Relaxed surfaces of CdCaSe2 (R-3m)

Miller indices refer to the conventional cell with roughly a = 4.1 Å, c = 19.7 Å. A slab's termination, or an adsorbate's site, needn't be the most stable one. Unless it was free, the lattice is the bulk crystal's, which may come from another functional.

A (10-14) slab (5 Ca, 5 Cd and 10 Se atoms), relaxed in r2SCAN+rVV10:
20
Lattice="4.1144 0 0 0 8.1366 0 0 0 26.6811" pbc="T T F"
Se 0 4.106 7.438
Se 0 7.991 7.527
Ca 2.057 1.977 7.596
Cd 2.057 6.021 7.746
Cd 0 0.03 10.349
Ca 0 4.075 10.428
Se 2.057 1.989 10.47
Se 2.057 6.17 10.464
Se 0 0.123 13.276
Cd 2.057 2.081 13.341
Ca 2.057 6.149 13.341
Se 0 4.038 13.405
Se 2.057 2.172 16.211
Se 2.057 6.127 16.218
Ca 0 0.086 16.253
Cd 0 4.131 16.332
Cd 2.057 6.276 18.935
Ca 2.057 2.184 19.085
Se 0 0.055 19.243
Se 0 4.307 19.154

A (10-17) slab (14 Ca, 14 Cd and 28 Se atoms), relaxed in r2SCAN+rVV10:
56
Lattice="8.2288 0 0 -2.0572 10.6187 0 0 0 30.5357" pbc="T T F"
Se 0.041 8.494 7.934
Se 4.08 8.476 7.935
Cd 6.167 9.896 8.069
Ca 2.043 6.632 8.683
Ca 6.188 6.58 8.67
Se 0.013 4.553 9.191
Se 4.102 4.633 9.189
Cd 2.122 2.861 9.934
Cd 6.106 2.867 9.926
Se -0.004 0.936 10.106
Se 4.118 0.968 10.178
Ca 0.08 9.493 10.725
Ca 4.033 9.483 10.718
Se 6.177 7.524 11.429
Se 2.052 7.472 11.451
Cd -0.017 5.583 11.844
Cd 4.133 5.6 11.868
Se 2.037 3.673 12.516
Se 6.191 3.674 12.513
Ca 4.111 1.648 13.047
Ca 0.004 1.628 13.089
Se 0.002 10.254 13.627
Se 4.113 10.252 13.621
Cd 2.056 8.357 14.194
Cd 6.173 8.358 14.162
Se 0 6.465 14.637
Se 4.115 6.46 14.63
Ca 2.057 4.455 15.265
Ca 6.172 4.456 15.271
Se 0 2.445 15.899
Se 4.114 2.45 15.906
Cd 6.173 0.553 16.342
Cd 2.056 0.552 16.374
Se 2.059 9.277 16.915
Se 6.17 9.275 16.908
Ca -0.004 7.282 17.447
Ca 4.118 7.262 17.489
Se 2.038 5.236 18.022
Se 6.192 5.237 18.02
Cd 0.017 3.327 18.692
Cd 4.096 3.31 18.668
Se 2.052 1.386 19.107
Se 6.177 1.439 19.085
Ca 2.139 10.046 19.817
Ca 6.091 10.035 19.811
Se 4.111 7.942 20.357
Se 0.004 7.974 20.429
Cd 2.123 6.043 20.61
Cd 6.107 6.049 20.602
Se 4.127 4.277 21.346
Se -0.013 4.357 21.344
Ca 2.041 2.33 21.866
Ca 6.186 2.278 21.853
Cd 0.005 9.633 22.466
Se -0.041 0.416 22.602
Se 4.149 0.435 22.601
